Relaxed point defects in NSbBa3 (Pnma)

Each is one defect in a periodic cell, named by the atoms that it adds and removes. Nearby atoms may have rearranged, and its site needn't be the most stable one. Unless it was free, the lattice is the bulk crystal's, which may come from another functional.

One N vacancy (Ba36N11Sb12, charge +3), relaxed in r2SCAN:
59
Lattice="7.7804 0 -7.7957 0 -11.043 0 -15.5608 0 -7.7957" pbc="T T T"
Sb -7.66 -8.339 -15.506
Ba -6.019 -5.294 -13.942
Ba -5.787 -0.145 -13.943
Ba -7.783 -8.032 -11.858
Sb -3.822 -8.351 -11.678
Sb -11.474 -8.318 -11.672
N -7.78 -5.522 -11.694
Sb -4.091 -2.722 -11.719
Ba -7.778 -3.011 -11.529
Ba 0.034 -2.778 -11.326
Ba 2.173 -5.763 -10.022
Ba 2.117 -10.813 -9.948
Ba -5.53 -5.768 -9.907
Ba -5.617 -10.912 -9.739
Ba -1.728 -10.787 -9.533
Ba -1.685 -5.797 -9.491
Ba -9.77 -10.903 -9.445
Ba -9.54 -5.753 -9.443
Ba 3.91 -2.789 -8.166
Ba -11.647 -2.838 -8.131
Ba -3.809 -2.809 -8.082
N -3.973 -11 -7.946
Sb -7.685 -8.352 -7.873
Sb -7.906 -2.707 -7.884
Sb 0.152 -8.303 -7.822
N -11.67 -5.523 -7.797
N -3.9 -5.527 -7.832
N 3.902 -5.517 -7.762
Sb -0.143 -2.741 -7.776
N -11.67 -0.001 -7.798
Sb 7.688 -2.693 -7.721
N 3.977 -0.044 -7.645
Ba -11.697 -8.208 -7.458
Ba 3.81 -8.236 -7.516
Ba -3.907 -8.255 -7.43
Ba -6.1 -5.247 -6.105
Ba 1.686 -5.245 -6.104
Ba 1.728 -0.261 -6.064
Ba -6.034 -0.255 -5.993
Ba 5.62 -0.131 -5.851
Ba 5.531 -5.277 -5.685
Ba -2.169 -5.28 -5.57
Ba -9.864 -0.244 -5.554
Ba -2.115 -0.232 -5.645
Ba -9.974 -5.248 -5.541
Ba -7.83 -8.263 -4.27
Ba -0.034 -8.268 -4.272
N -0.022 -11.033 -3.901
Sb -3.75 -8.312 -3.851
N -7.79 -5.525 -3.922
N 0.012 -5.521 -3.876
Sb -4.023 -2.726 -3.946
Sb 3.821 -2.699 -3.911
N -7.756 -0.012 -3.897
Ba 0.05 -2.783 -3.526
Ba 2.195 -5.797 -2.257
Ba 2.086 -10.796 -2.247
Ba -1.747 -10.789 -1.807
Ba -1.679 -5.8 -1.694

One Sb vacancy (Ba36N12Sb11, charge +1), relaxed in r2SCAN:
59
Lattice="7.7804 0 -7.7957 0 -11.043 0 -15.5608 0 -7.7957" pbc="T T T"
Sb -7.719 -8.293 -15.557
Ba -5.991 -5.21 -13.895
Ba -5.965 -0.226 -13.898
Ba -9.87 -5.441 -13.387
Ba -9.877 -0.157 -13.372
Ba -7.659 -8.277 -12.024
N -0.205 -10.972 -11.682
Sb -11.559 -8.305 -11.672
Sb -3.833 -8.303 -11.723
Sb -4.008 -2.754 -11.747
N -7.981 -5.603 -11.586
N -0.218 -5.479 -11.641
Ba 0.114 -2.783 -11.561
N -8.02 -0.009 -11.541
Ba -7.872 -2.728 -11.404
Ba -5.532 -5.563 -10.062
Ba -13.328 -11.02 -10.011
Ba -5.565 -11.007 -10.021
Ba 2.201 -10.915 -9.952
Ba -13.36 -5.659 -9.992
Ba 2.182 -5.737 -9.958
Ba -1.654 -10.909 -9.515
Ba -9.423 -5.8 -9.45
Ba -1.655 -5.607 -9.49
Ba -9.41 -10.629 -9.412
Ba -11.475 -2.763 -8.104
Ba 3.99 -2.806 -8.027
Ba -3.774 -2.731 -7.964
N -11.837 -11.04 -7.872
N -4.134 -5.585 -7.896
N -11.863 -5.491 -7.867
N 3.703 -5.429 -7.884
N -4.097 -0.016 -7.893
N 3.703 -10.93 -7.843
Sb 0.09 -8.276 -7.775
Sb -0.065 -2.752 -7.786
Sb 7.681 -2.749 -7.791
Ba -3.749 -8.275 -7.72
Sb -7.841 -2.73 -7.743
Ba -11.88 -8.272 -7.569
Ba 3.92 -8.328 -7.558
Ba 1.825 -5.379 -6.081
Ba 1.828 -0.227 -6.067
Ba -5.894 -5.318 -6.032
Ba -5.875 -0.158 -5.994
Ba -2.059 -5.465 -5.616
Ba -9.945 -5.373 -5.57
Ba -9.93 -0.219 -5.569
Ba -2.042 -0.078 -5.621
Ba -7.782 -8.284 -4.1
Ba 0.138 -8.316 -4.063
Sb -3.867 -8.299 -4.004
Sb -3.955 -2.757 -3.985
Sb 3.792 -2.824 -3.995
N -0.175 -10.924 -3.857
N -0.21 -5.436 -3.834
Ba 0.014 -2.805 -3.717
Ba -1.69 -10.911 -1.724
Ba -1.719 -5.737 -1.727

One Sb vacancy (Ba36N12Sb11, charge +2, atomic moments summing to 0.2 μB), relaxed in r2SCAN:
59
Lattice="7.7804 0 -7.7957 0 -11.043 0 -15.5608 0 -7.7957" pbc="T T T"
Ba -6.119 -0.045 -13.923
Ba -6.016 -5.397 -13.824
Ba -7.842 -8.281 -12.018
Sb -11.541 -8.269 -11.662
Sb -3.766 -8.272 -11.702
Sb -11.692 -2.756 -11.669
Sb -3.944 -2.781 -11.701
N 0.061 -5.72 -11.573
Ba -7.697 -2.7 -11.6
Ba 0.01 -2.681 -11.489
N 0.073 -0.073 -11.493
N -7.723 -5.761 -11.414
N -7.706 -0.097 -11.432
Ba -5.542 -10.95 -10.013
Ba 2.184 -10.831 -9.987
Ba -5.586 -5.582 -9.966
Ba 2.115 -5.704 -9.947
Ba -9.691 -5.439 -9.773
Ba -9.627 -11.032 -9.69
Ba -1.754 -5.625 -9.704
Ba -1.703 -10.801 -9.612
Ba -3.819 -2.717 -8.062
Ba 3.878 -2.725 -8.099
Ba -11.794 -2.738 -8.009
Sb 0.089 -8.224 -7.855
Sb -7.907 -2.779 -7.805
Sb 7.679 -2.759 -7.799
Sb -0.106 -2.745 -7.808
Ba -11.808 -8.255 -7.677
Ba -3.663 -8.247 -7.585
Ba 3.919 -8.22 -7.622
N -3.979 -5.678 -7.604
N -11.702 -5.636 -7.566
N 3.873 -5.605 -7.584
N -11.731 -0.117 -7.587
N -3.98 -0.141 -7.636
N 3.824 -0.149 -7.625
Ba 1.783 -5.292 -6.062
Ba -6.04 -0.23 -6.074
Ba 1.692 -0.077 -6.14
Ba -5.918 -5.19 -5.945
Ba -2.059 -5.295 -5.789
Ba 5.693 -5.309 -5.802
Ba -9.932 -5.27 -5.711
Ba -10.048 -0.232 -5.652
Ba -2.172 -0.154 -5.691
Ba 5.569 -0.155 -5.746
Ba -7.792 -8.273 -4.193
Ba -0.009 -8.243 -4.199
Sb -3.787 -8.255 -3.933
Sb -3.956 -2.757 -3.945
N 0.033 -5.659 -3.771
Ba 0.056 -2.698 -3.734
N 0.028 -0.086 -3.717
Ba 2.128 -10.85 -2.218
Ba 2.074 -5.669 -2.174
Ba -1.809 -5.614 -1.921
Ba -1.75 -10.825 -1.836
Sb 0.034 -8.23 -0.046

One Ba vacancy (Ba35N12Sb12, charge -2), relaxed in r2SCAN:
59
Lattice="7.7804 0 -7.7957 0 -11.043 0 -15.5608 0 -7.7957" pbc="T T T"
Sb -7.673 -8.198 -15.48
Ba -5.822 -5.527 -13.594
Ba -9.604 -5.264 -13.54
Ba -5.975 -0.141 -13.495
N -7.975 -10.992 -11.913
Ba -0.284 -8.37 -11.715
Sb -3.896 -8.271 -11.712
Sb -11.601 -8.206 -11.722
N -7.768 -5.234 -11.675
Sb -3.891 -2.914 -11.684
Ba -7.729 -8.484 -11.586
Ba 0.207 -2.797 -11.542
Ba -7.521 -2.661 -11.254
Ba 2.143 -10.832 -10.072
Ba -13.303 -10.893 -9.971
Ba -5.79 -5.773 -9.757
Ba 2.016 -5.83 -9.755
Ba -9.707 -5.6 -9.686
Ba -1.905 -5.496 -9.67
Ba -2.1 -0.214 -9.615
Ba -9.319 -11.04 -9.388
Ba 3.94 -2.688 -8.095
Ba -4.016 -8.514 -7.959
Ba -4.306 -2.717 -7.967
N -11.45 -10.941 -7.865
Sb -0.072 -8.303 -7.925
N -11.706 -5.39 -7.861
Ba -11.855 -2.783 -7.941
N 3.726 -0.052 -7.875
Sb -7.829 -8.124 -7.754
N 3.78 -5.615 -7.797
N -3.961 -5.317 -7.846
Sb -0.022 -2.787 -7.804
N -3.683 -11.015 -7.617
Ba -11.667 -8.36 -7.577
Ba 4.122 -8.226 -7.573
Sb -7.935 -2.893 -7.65
Ba -6.202 -11.027 -6.282
Ba 1.679 -11.039 -6.248
Ba -1.998 -5.39 -5.913
Ba 2.026 -5.264 -5.882
Ba -5.806 -5.677 -5.787
Ba -9.717 -5.399 -5.813
Ba -9.967 -0.302 -5.613
Ba -2.211 -0.16 -5.576
Ba 5.548 -0.215 -5.596
Ba -0.018 -8.243 -4.281
N -7.712 -10.954 -4.136
Sb -3.777 -8.229 -3.942
N -0.061 -5.604 -3.886
N -7.788 -5.408 -3.931
Sb -3.909 -2.867 -3.905
Sb 3.833 -2.815 -3.859
Ba 0.093 -2.684 -3.822
N 0.06 -0.001 -3.731
Ba 1.999 -5.758 -2.005
Ba -1.827 -5.52 -1.947
Ba -1.593 -10.801 -1.717
Sb -0.021 -2.724 -0.015

One interstitial N atom (Ba36N13Sb12, charge +1), loosely relaxed in r2SCAN:
61
Lattice="7.7804 0 -7.7957 0 -11.043 0 -15.5608 0 -7.7957" pbc="T T T"
Ba -5.933 -5.433 -13.872
Ba -6.007 -0.101 -13.807
Ba -8.021 -8.018 -12.016
N -8.115 -0.516 -11.891
N -0.051 -10.993 -11.706
Sb -3.73 -8.287 -11.71
N -7.936 -5.496 -11.72
N -0.114 -5.46 -11.657
Sb -3.989 -2.773 -11.696
N -7.527 -10.511 -11.53
Ba -7.603 -3.006 -11.387
Ba 0.026 -2.8 -11.392
Ba -13.395 -10.851 -9.916
Ba 2.146 -10.794 -9.939
Ba -5.613 -5.917 -9.863
Ba 2.131 -5.796 -9.918
Ba -13.373 -5.749 -9.948
Ba -5.522 -10.746 -9.778
Ba -9.57 -10.961 -9.568
Ba -1.714 -10.935 -9.518
Ba -1.728 -5.753 -9.523
Ba -9.543 -5.651 -9.445
Ba 3.787 -2.791 -8.245
Ba -3.917 -2.856 -8.05
Ba -11.719 -2.758 -7.966
N -11.732 -11.009 -7.853
N -11.778 -5.511 -7.881
N -4.029 -5.49 -7.87
N -3.934 -10.912 -7.825
Sb -15.469 -8.294 -7.806
Sb -7.738 -8.289 -7.761
Sb 0.103 -8.307 -7.791
N 3.762 -5.583 -7.775
Sb -0.11 -2.791 -7.751
Sb 7.703 -2.772 -7.771
N 3.755 -0.155 -7.779
Sb -7.888 -2.766 -7.743
Ba 3.955 -8.22 -7.55
Ba -11.548 -8.333 -7.503
Ba -3.745 -8.297 -7.385
Ba 1.684 -0.141 -6.061
Ba -6.011 -5.39 -6.011
Ba 1.774 -5.334 -6.016
Ba -6.035 -0.229 -6.002
Ba 5.454 -0.317 -5.842
Ba 5.609 -5.096 -5.715
Ba -9.884 -5.336 -5.572
Ba -2.105 -5.314 -5.604
Ba -2.16 -0.278 -5.592
Ba -9.912 -0.226 -5.597
Ba -7.82 -8.321 -4.16
Ba 0.03 -8.281 -4.164
Sb -4.047 -2.806 -3.968
Sb 3.934 -8.319 -3.943
N -0.163 -5.588 -3.89
Sb 3.727 -2.767 -3.876
N -0.165 -0.072 -3.868
Sb -3.78 -8.288 -3.837
Ba 0.088 -2.763 -3.623
Ba -1.71 -10.833 -1.774
Ba -1.68 -5.685 -1.746

One interstitial N atom (Ba36N13Sb12, charge +3), loosely relaxed in r2SCAN:
61
Lattice="7.7804 0 -7.7957 0 -11.043 0 -15.5608 0 -7.7957" pbc="T T T"
Ba -5.835 -0.246 -14.001
Ba -5.947 -5.214 -13.901
Ba -7.838 -8.019 -12.035
N -7.411 -10.692 -11.805
Sb -11.513 -8.298 -11.677
Sb -3.773 -8.31 -11.661
N -7.831 -5.536 -11.724
Sb -4.045 -2.756 -11.693
N -8.279 -0.432 -11.566
Ba -7.692 -3.054 -11.422
Ba -0.017 -2.804 -11.325
Ba 2.152 -10.847 -9.937
Ba 2.12 -5.804 -9.916
Ba -5.595 -5.868 -9.834
Ba -5.519 -10.839 -9.731
Ba -1.708 -10.869 -9.487
Ba -9.548 -5.812 -9.462
Ba -1.734 -5.779 -9.484
Ba -9.689 -10.776 -9.343
Ba -11.507 -2.828 -8.18
Ba 3.778 -2.808 -8.169
Ba -3.903 -2.838 -8.052
N -11.725 -5.547 -7.861
N -3.883 -5.546 -7.881
N -11.737 -0.023 -7.851
N -3.888 -10.996 -7.847
Sb -15.452 -8.315 -7.801
Sb -7.673 -8.313 -7.78
Sb 0.112 -8.302 -7.785
N 3.855 -5.538 -7.835
Sb -0.133 -2.779 -7.767
Sb -7.872 -2.729 -7.835
N 3.839 -0.052 -7.787
Sb 7.633 -2.736 -7.722
Ba 3.809 -8.234 -7.501
Ba -3.854 -8.269 -7.38
Ba -11.783 -8.226 -7.417
Ba 1.639 -0.225 -6.074
Ba -6.052 -5.29 -5.986
Ba 1.69 -5.27 -6.021
Ba -6.038 -0.252 -5.955
Ba 5.484 -0.239 -5.872
Ba 5.548 -5.216 -5.705
Ba -2.17 -5.278 -5.576
Ba -2.159 -0.245 -5.598
Ba -9.939 -5.331 -5.541
Ba -9.917 -0.22 -5.503
Ba -7.826 -8.287 -4.158
Ba -0.037 -8.255 -4.188
N -7.822 -5.488 -3.977
Sb 3.714 -2.754 -3.955
N -7.813 -11.042 -3.934
N -0.071 -5.548 -3.95
Sb -4.047 -2.764 -3.919
N -0.071 -0.051 -3.92
Sb -3.785 -8.298 -3.815
Ba 0.027 -2.778 -3.525
Ba 2.152 -10.83 -2.262
Ba 2.16 -5.772 -2.191
Ba -1.734 -10.815 -1.779
Ba -1.736 -5.746 -1.723

One interstitial N atom (Ba36N13Sb12, charge -1), loosely relaxed in r2SCAN:
61
Lattice="7.7804 0 -7.7957 0 -11.043 0 -15.5608 0 -7.7957" pbc="T T T"
Ba -6.153 -11.002 -13.822
Ba -5.988 -5.646 -13.728
N -8.349 -0.077 -12.045
Ba -0.292 -8.335 -11.826
Sb -3.865 -8.162 -11.785
Ba -7.976 -8.388 -11.728
N -7.682 -5.474 -11.685
Sb -11.734 -2.888 -11.593
Sb -3.884 -2.824 -11.585
Ba -7.584 -2.699 -11.575
Ba 0.076 -2.82 -11.463
N -7.206 -10.964 -11.327
Ba 2.259 -10.787 -10.154
Ba -13.303 -10.856 -10.016
Ba -5.245 -10.785 -9.92
Ba 1.979 -5.808 -9.837
Ba -5.878 -5.716 -9.81
Ba -2.006 -5.603 -9.723
Ba -9.764 -5.504 -9.715
Ba -9.391 -0.132 -9.512
Ba -1.604 -0.073 -9.371
Ba 3.737 -2.717 -8.1
Sb -0.002 -8.188 -7.882
Ba -11.976 -2.784 -7.918
Ba -4.087 -2.805 -7.878
N 3.623 -0.079 -7.889
N -11.594 -10.981 -7.762
Sb -7.75 -8.264 -7.813
Sb -15.479 -8.229 -7.846
N -11.57 -5.381 -7.754
N -3.736 -5.405 -7.767
Sb 7.693 -2.802 -7.786
N -3.603 -10.94 -7.678
Ba -11.503 -8.359 -7.672
Ba 4.181 -8.223 -7.732
N 3.922 -5.611 -7.711
Sb -7.838 -2.877 -7.735
Sb -0.02 -2.818 -7.721
Ba -3.795 -8.304 -7.519
Ba 1.628 -10.905 -6.259
Ba -6.164 -0.091 -6.115
Ba 1.885 -5.483 -5.991
Ba -5.999 -5.581 -5.922
Ba -9.872 -5.299 -5.79
Ba -2.022 -5.28 -5.805
Ba 5.73 -5.272 -5.753
Ba 5.258 -0.284 -5.667
Ba -9.983 -0.29 -5.647
Ba -2.205 -0.226 -5.488
Ba -0.088 -8.249 -4.126
N -7.702 -10.93 -4.031
Sb 3.878 -8.208 -3.992
Sb -3.74 -8.174 -3.912
N -7.619 -5.429 -3.886
Sb -3.995 -2.834 -3.909
Ba 0.257 -2.727 -3.865
N 0.054 -5.581 -3.788
N 0.021 -0.032 -3.727
Ba 1.97 -5.798 -2.023
Ba -1.893 -5.389 -1.972
Ba -1.57 -10.977 -1.683

One interstitial N atom (Ba36N13Sb12, charge +2, atomic moments summing to 0.6 μB), loosely relaxed in r2SCAN:
61
Lattice="7.7804 0 -7.7957 0 -11.043 0 -15.5608 0 -7.7957" pbc="T T T"
Ba -5.928 -0.23 -13.954
Ba -5.959 -5.234 -13.899
Ba -7.904 -7.996 -12.103
N -8.158 -0.479 -11.838
Sb -11.526 -8.293 -11.716
Sb -3.779 -8.33 -11.678
N -7.867 -5.513 -11.737
Sb -4.048 -2.768 -11.658
N -7.453 -10.578 -11.572
Ba -7.654 -3.047 -11.32
Ba -0.012 -2.801 -11.328
Ba 2.144 -10.8 -9.958
Ba 2.118 -5.777 -9.924
Ba -5.607 -5.94 -9.84
Ba -5.47 -10.839 -9.71
Ba -9.562 -5.817 -9.457
Ba -1.751 -5.778 -9.48
Ba -1.684 -10.927 -9.448
Ba -9.633 -10.836 -9.44
Ba 3.838 -2.785 -8.23
Ba -11.575 -2.793 -8.138
Ba -3.944 -2.881 -7.992
N -11.718 -11.031 -7.855
N -11.738 -5.527 -7.881
N -3.913 -5.536 -7.913
N -3.835 -10.941 -7.836
Sb -15.436 -8.286 -7.821
Sb 0.124 -8.298 -7.804
N 3.784 -5.561 -7.77
Sb -7.897 -2.782 -7.759
Sb 7.666 -2.736 -7.79
N 3.758 -0.126 -7.786
Sb -7.682 -8.342 -7.745
Sb -0.163 -2.797 -7.747
Ba 3.917 -8.194 -7.553
Ba -11.705 -8.264 -7.44
Ba -3.844 -8.291 -7.34
Ba 1.624 -0.18 -6.11
Ba -6.073 -5.373 -5.975
Ba 1.747 -5.274 -6.033
Ba -6.089 -0.268 -5.966
Ba 5.418 -0.216 -5.886
Ba 5.573 -5.116 -5.699
Ba -2.145 -5.306 -5.577
Ba -2.193 -0.272 -5.569
Ba -9.937 -5.313 -5.548
Ba -9.932 -0.207 -5.541
Ba 0.022 -8.265 -4.21
Ba -7.864 -8.312 -4.11
N -7.805 -11.041 -3.958
N -7.84 -5.479 -3.97
Sb -4.092 -2.797 -3.966
N -0.125 -5.586 -3.885
Sb 3.735 -2.724 -3.91
N -0.115 -0.062 -3.87
Sb -3.761 -8.267 -3.809
Ba 0.102 -2.757 -3.605
Ba 2.16 -10.827 -2.214
Ba 2.176 -5.764 -2.19
Ba -1.702 -10.782 -1.786
Ba -1.684 -5.724 -1.731

One interstitial Sb atom (Ba36N12Sb13, charge +1), loosely relaxed in r2SCAN:
61
Lattice="7.7804 0 -7.7957 0 -11.043 0 -15.5608 0 -7.7957" pbc="T T T"
Ba -6.209 -11.004 -14.081
Ba -6.292 -5.747 -13.868
Sb -4.848 -2.955 -12.959
Sb -3.911 -8.321 -11.771
Ba -8.155 -2.757 -11.842
Ba -7.677 -8.391 -11.731
Sb -11.553 -8.241 -11.664
N -7.634 -0.066 -11.658
N -7.788 -5.579 -11.545
Ba 0.441 -2.873 -11.386
Sb -2.973 -2.86 -10.878
Ba -5.45 -0.342 -10.176
Ba 2.146 -10.876 -10.106
Ba -5.533 -5.269 -10.118
Ba 2.102 -5.899 -9.972
Ba -9.439 -5.644 -9.755
Ba -9.371 -10.964 -9.576
Ba -1.703 -5.744 -9.478
Ba -1.635 -11.036 -9.397
Ba -11.727 -2.558 -8.325
Ba -4.167 -8.351 -8.007
Sb -7.791 -2.838 -7.919
Ba 3.731 -2.822 -7.938
N -3.804 -10.96 -7.802
N 4.023 -10.98 -7.786
N -11.594 -10.92 -7.792
Ba 3.895 -8.356 -7.752
Sb -7.859 -8.256 -7.843
Sb 0.092 -8.345 -7.807
N 3.998 -5.473 -7.781
Ba -11.557 -8.487 -7.7
N -3.783 -5.534 -7.685
Sb -0.049 -2.867 -7.715
Ba -3.845 -2.852 -7.509
N -11.963 -4.373 -6.529
Ba 1.664 -0.166 -6.158
Ba -6.163 -0.08 -6.209
Ba -6.05 -5.64 -6.112
Ba 1.754 -5.543 -6.054
Ba 5.572 -5.536 -5.768
Ba -2.226 -10.987 -5.687
Ba -2.139 -5.672 -5.727
Ba -9.749 -5.351 -5.674
Ba 5.53 -0.041 -5.709
Ba -9.957 -0.459 -5.601
Ba -8.075 -8.393 -4.127
Sb 3.779 -2.806 -4.075
N 0.171 -10.975 -3.979
N -7.663 -10.939 -4.01
Sb -3.866 -8.318 -3.979
Ba -0.109 -8.343 -3.968
N -7.604 -5.457 -3.875
Sb -3.795 -2.795 -3.863
Ba -0.045 -2.78 -3.909
N 0.264 -5.508 -3.818
Ba 2.162 -10.9 -2.351
Ba 2.002 -5.591 -2.174
Ba -1.884 -5.533 -1.859
Ba -1.804 -0.127 -1.798
Sb -0.039 -8.334 -0.166
Sb -0.104 -2.823 -0.097

One interstitial Sb atom (Ba36N12Sb13, charge -1), relaxed in r2SCAN:
61
Lattice="7.7804 0 -7.7957 0 -11.043 0 -15.5608 0 -7.7957" pbc="T T T"
Sb -7.755 -2.771 -15.574
Ba -6.084 -11.016 -13.939
Ba -6.094 -5.639 -13.918
Ba -7.923 -8.275 -11.97
Sb -3.793 -8.3 -11.684
Sb -11.624 -8.174 -11.698
Ba -7.349 -2.807 -11.587
Sb -3.708 -2.73 -11.574
N 0.107 -10.875 -11.493
N -7.643 -10.815 -11.542
N -7.565 -5.425 -11.486
N 0.093 -5.386 -11.491
Sb -10.658 -2.728 -10.684
Ba -5.549 -10.904 -10.009
Ba 2.196 -10.942 -9.956
Ba 2.183 -5.692 -9.975
Ba -5.521 -5.744 -9.947
Ba -1.711 -5.443 -9.629
Ba -1.715 -0.049 -9.64
Ba -9.317 -10.897 -9.477
Ba -9.357 -5.65 -9.54
Ba 3.66 -2.789 -8.188
Ba -11.839 -8.257 -8.052
Sb -0.035 -8.237 -7.879
Ba -3.782 -8.289 -7.835
N 4.038 -5.342 -7.799
Ba -3.818 -2.762 -7.839
Sb -0.079 -2.731 -7.831
N 4.077 -10.875 -7.723
Sb -7.687 -8.249 -7.695
Sb -7.746 -2.723 -7.737
N -3.901 -10.866 -7.599
N -11.708 -10.84 -7.624
Ba 3.982 -8.287 -7.585
N -3.925 -5.377 -7.593
N -11.684 -5.447 -7.524
Ba -11.493 -2.81 -7.406
Ba 1.568 -10.94 -6.148
Ba 1.602 -5.597 -6.104
Ba -6.033 -5.43 -6.087
Ba -6.005 -0.04 -6.067
Ba -9.939 -10.89 -5.726
Ba -9.901 -5.724 -5.686
Ba -2.18 -5.638 -5.655
Ba -2.172 -10.991 -5.635
Ba 5.488 -5.072 -5.601
Ba 5.519 -0.349 -5.58
Sb 2.956 -2.711 -4.85
Ba -7.72 -2.757 -3.979
Ba -0.374 -2.77 -3.965
Sb -3.996 -2.723 -4.014
N 0.152 -10.868 -3.884
Ba -7.727 -8.283 -3.949
N 0.085 -5.342 -3.883
Sb -3.776 -8.287 -3.823
Ba 0.115 -8.293 -3.666
Ba 2.248 -5.116 -2.299
Ba 2.271 -0.302 -2.281
Ba -1.713 -11.014 -1.678
Ba -1.689 -5.639 -1.673
Sb 0.004 -8.302 -0.018

One interstitial Ba atom (Ba37N12Sb12, charge +2), relaxed in r2SCAN:
61
Lattice="7.7804 0 -7.7957 0 -11.043 0 -15.5608 0 -7.7957" pbc="T T T"
Ba -6.093 -10.912 -13.684
Ba -6.304 -5.762 -13.499
Sb -4.006 -8.29 -11.878
Ba -7.901 -8.461 -11.796
Ba -0.328 -8.287 -11.805
N -7.898 -0.04 -11.797
N -7.979 -5.346 -11.711
Sb -11.592 -8.322 -11.443
Ba -7.353 -2.737 -11.423
Sb -3.81 -2.742 -11.42
Ba 0.12 -2.728 -11.44
Ba -13.434 -0.039 -9.851
Ba 2.173 -10.721 -9.794
Ba 2.146 -5.877 -9.847
Ba -5.555 -10.906 -9.704
Ba -5.487 -5.663 -9.713
Ba -9.281 -6.065 -9.56
Ba -1.719 -11.037 -9.522
Ba -9.502 -10.698 -9.489
Ba -1.679 -5.497 -9.443
Ba -10.415 -2.939 -9.358
N -11.501 -0.93 -8.175
N -11.481 -5.221 -8.102
Ba 3.683 -2.798 -8.043
N 3.906 -10.942 -7.866
N -3.765 -5.653 -7.885
N 3.893 -5.591 -7.887
N -3.783 -0.013 -7.908
Sb 0.063 -8.305 -7.789
Sb -0.101 -2.726 -7.775
Sb -7.598 -8.375 -7.679
Sb -15.427 -8.311 -7.736
Ba -11.756 -7.81 -7.717
Sb -7.446 -2.772 -7.708
Sb 7.504 -2.797 -7.665
Ba -3.811 -2.718 -7.695
Ba -3.718 -8.297 -7.484
Ba 3.878 -8.299 -7.274
Ba -12.512 -2.971 -6.972
Ba 1.538 -5.35 -6.108
Ba 1.599 -0.183 -6.018
Ba -5.957 -5.485 -5.857
Ba -9.867 -0.194 -5.754
Ba -5.955 -0.039 -5.816
Ba -9.829 -5.193 -5.606
Ba 5.517 -0.399 -5.602
Ba -2.19 -5.419 -5.477
Ba 5.451 -5.188 -5.532
Ba -2.15 -0.023 -5.516
Sb 3.301 -2.762 -4.331
N -7.852 -5.594 -4.061
N -7.913 -0.085 -4.105
N 0.004 -5.611 -4.007
Ba 0.079 -8.3 -3.91
N -0.027 -0.089 -3.945
Sb -3.772 -8.283 -3.838
Sb -3.984 -2.736 -3.843
Ba -0.232 -2.722 -3.614
Ba 2.008 -5.451 -2.217
Ba -1.773 -10.869 -1.605
Ba -1.795 -5.739 -1.591

N in place of one Ba atom (Ba35N13Sb12, charge -1), loosely relaxed in r2SCAN:
60
Lattice="7.7804 0 -7.7957 0 -11.043 0 -15.5608 0 -7.7957" pbc="T T T"
Ba -5.917 -0.096 -13.979
Ba -6.055 -5.357 -13.821
Ba -9.773 -5.335 -13.49
N -7.649 -0.037 -12.02
Ba -0.16 -8.311 -11.76
Sb -11.454 -8.294 -11.671
Sb -3.812 -8.243 -11.687
Sb -11.644 -2.779 -11.653
Ba -7.585 -8.325 -11.605
N 0.14 -5.434 -11.562
Sb -3.859 -2.893 -11.648
N -7.667 -5.454 -11.496
Ba 0.089 -2.766 -11.536
Ba -7.474 -2.7 -11.249
N -7.508 -10.961 -10.787
Ba 2.091 -10.872 -10.086
Ba -5.59 -5.744 -9.918
Ba 2.122 -5.706 -9.929
Ba -9.56 -5.574 -9.661
Ba -1.829 -5.531 -9.626
Ba -2.138 -0.06 -9.58
Ba -9.588 -10.909 -9.251
Ba 3.96 -2.726 -8.076
Ba -11.69 -2.834 -7.995
Ba -4.233 -2.689 -7.992
Sb 0.052 -8.241 -7.888
Ba -4.061 -8.436 -7.823
Sb -15.471 -8.254 -7.772
Sb -0.038 -2.715 -7.806
Sb -7.893 -8.108 -7.688
N -3.879 -5.313 -7.723
N -11.539 -11.027 -7.605
N -3.71 -10.98 -7.585
Ba -11.635 -8.197 -7.568
Ba 4.016 -8.212 -7.646
N -11.709 -5.477 -7.614
N 3.949 -5.538 -7.597
Sb -7.981 -2.88 -7.606
N 3.949 -0.059 -7.641
Ba -6.219 -0.016 -6.335
Ba 1.697 -0.027 -6.199
Ba 1.836 -5.29 -6.067
Ba -6.01 -5.519 -5.977
Ba -2.128 -5.348 -5.838
Ba -9.865 -5.404 -5.726
Ba 5.607 -0.154 -5.735
Ba -2.194 -0.166 -5.596
Ba -10 -0.214 -5.456
Ba -0.025 -8.226 -4.238
N -7.577 -10.959 -4.063
Sb -3.75 -8.225 -3.909
Sb -3.865 -2.809 -3.851
N 0.153 -11.02 -3.769
N 0.125 -5.564 -3.766
Ba 0.083 -2.736 -3.802
Ba 2.217 -10.886 -2.269
Ba 2.142 -5.764 -2.15
Ba -1.762 -5.56 -1.905
Ba -1.685 -10.825 -1.818
Sb -0.009 -2.716 -0.053
